Relaxed surfaces of SnZnSi3O15Ga4 (P21/m)

Miller indices refer to the conventional cell with roughly a = 8.2 Å, b = 6.0 Å, c = 13.9 Å, beta = 119.8°. A slab's termination, or an adsorbate's site, needn't be the most stable one. Unless it was free, the lattice is the bulk crystal's, which may come from another functional.

A (001) slab with H added as an adsorbate (Ga8HO30Si6Sn2Zn2, net moment 0.2 μB), relaxed in r2SCAN with the first 34 atoms held:
49
Lattice="6.0392 0 0 0 8.1276 0 0 0 26.3655" pbc="T T F"
O 3.156 5.086 5.945
O 5.903 5.086 5.945
Ga 1.51 4.981 6.695
Si 4.529 4.871 6.759
O 4.529 3.246 7.248
O 1.51 3.198 7.385
Ga 3.038 2.197 7.934
Ga 6.021 2.197 7.934
O 4.529 0.887 7.979
O 1.51 6.298 7.99
O 4.529 5.743 8.144
O 1.51 0.876 8.179
Ga 4.529 7.371 8.816
Si 1.51 7.543 8.931
O 3.172 2.771 9.739
O 5.887 2.771 9.739
O 0.125 7.536 9.885
O 2.895 7.536 9.885
Si 4.529 2.802 10.652
Zn 1.51 3.048 10.74
O 4.529 1.284 11.405
O 1.51 1.248 11.675
O 4.529 3.884 11.755
Sn 0 0 11.933
Sn 3.02 0 11.933
O 1.51 4.243 12.11
O 4.529 6.88 12.19
O 1.51 6.844 12.46
Zn 4.529 5.08 13.125
Si 1.51 5.326 13.213
O 3.144 0.592 13.981
O 5.914 0.592 13.981
O 0.153 5.356 14.126
O 2.867 5.356 14.126
Si 4.527 0.556 14.916
Ga 1.514 0.699 15.014
O 4.527 7.235 15.686
O 1.602 2.308 15.813
O 4.511 1.775 15.918
Ga 0.015 5.961 15.932
Ga 2.999 5.952 15.926
O 1.51 7.224 15.946
O 4.519 4.908 16.534
O 1.519 4.827 16.687
Ga 4.621 3.148 17.055
Si 1.438 3.24 17.088
O 0.143 2.965 18.001
O 2.873 2.957 18.024
H 2.851 3.363 18.902

A (001) slab with H added as an adsorbate (Ga8HO30Si6Sn2Zn2, net moment 0.1 μB), relaxed in r2SCAN with the first 34 atoms held:
49
Lattice="6.0392 0 0 0 8.1276 0 0 0 26.3655" pbc="T T F"
O 3.156 5.086 5.945
O 5.903 5.086 5.945
Ga 1.51 4.981 6.695
Si 4.529 4.871 6.759
O 4.529 3.246 7.248
O 1.51 3.198 7.385
Ga 3.038 2.197 7.934
Ga 6.021 2.197 7.934
O 4.529 0.887 7.979
O 1.51 6.298 7.99
O 4.529 5.743 8.144
O 1.51 0.876 8.179
Ga 4.529 7.371 8.816
Si 1.51 7.543 8.931
O 3.172 2.771 9.739
O 5.887 2.771 9.739
O 0.125 7.536 9.885
O 2.895 7.536 9.885
Si 4.529 2.802 10.652
Zn 1.51 3.048 10.74
O 4.529 1.284 11.405
O 1.51 1.248 11.675
O 4.529 3.884 11.755
Sn 0 0 11.933
Sn 3.02 0 11.933
O 1.51 4.243 12.11
O 4.529 6.88 12.19
O 1.51 6.844 12.46
Zn 4.529 5.08 13.125
Si 1.51 5.326 13.213
O 3.144 0.592 13.981
O 5.914 0.592 13.981
O 0.153 5.356 14.126
O 2.867 5.356 14.126
Si 4.529 0.533 14.887
Ga 1.497 0.658 15.047
H 3.329 2.188 15.66
O 4.343 1.955 15.753
O 1.838 2.307 15.773
O 4.553 7.298 15.764
Ga 0.063 5.916 15.95
Ga 3.021 5.915 15.957
O 1.527 7.189 15.978
O 4.582 4.929 16.544
O 1.545 4.79 16.662
Si 1.624 3.205 17.153
Ga 4.625 3.231 17.306
O 0.233 2.82 17.88
O 2.978 3.001 18.02
